Computed properties of Sn2As2Te5 (P3m1)

Sn2As2Te5 was derived from Sn2As2Te5 (P-3m1; itself a constructed crystal) by rearranging the As and Sn atoms into a pattern of space group P3m1.

We optimised the atoms and lattice with plane-wave r2SCAN+rVV10 in VASP, keeping the symmetry.

Computing times, on virtual CPUs of a shared Intel Xeon server
Method | k-points | One run
r2SCAN+rVV10 (VASP) | 8×8×1 | 3.7 min on 12 CPUs
rMGGAC (VASP) | 8×8×1 | 29 min on 8 CPUs
HSE06 (VASP) | 5×5×1 | 19 min on 16 CPUs
One run is the wall time to compute the 18-atom cell from scratch, at fixed geometry with those k-points, plus any analysis of its bands, orbitals and charges, which differs between methods.

The density of states is a broadened average over interpolated bands, and can be 20% or more from the value at the Fermi level itself.

The crystal is trigonal (P3m1). Its primitive cell in extended XYZ format, in Å:
18
Lattice="-2.1113 3.6568 0 -2.1113 -3.6568 0 0 0 34.842" pbc="T T T"
As 0 0 5.712
As -2.111 -1.219 19.079
As -2.111 1.219 15.586
As -2.111 1.219 33.074
Sn 0 0 22.86
Sn 0 0 11.79
Sn 0 0 29.262
Sn -2.111 -1.219 1.969
Te 0 0 34.841
Te 0 0 17.32
Te -2.111 -1.219 7.186
Te -2.111 -1.219 24.49
Te -2.111 1.219 10.145
Te -2.111 1.219 27.632
Te -2.111 -1.219 14.046
Te -2.111 -1.219 31.542
Te -2.111 1.219 3.859
Te -2.111 1.219 20.606

Formation energy (eV/atom): r2SCAN+rVV10 gives −0.107
Volume per atom (Å³): r2SCAN+rVV10 gives 29.89
Density of states within 0.4 eV of E_F (states/eV per atom): r2SCAN+rVV10 gives 0.18

It has no band gap in r2SCAN+rVV10, and the states at the Fermi level are mainly Te p and As p.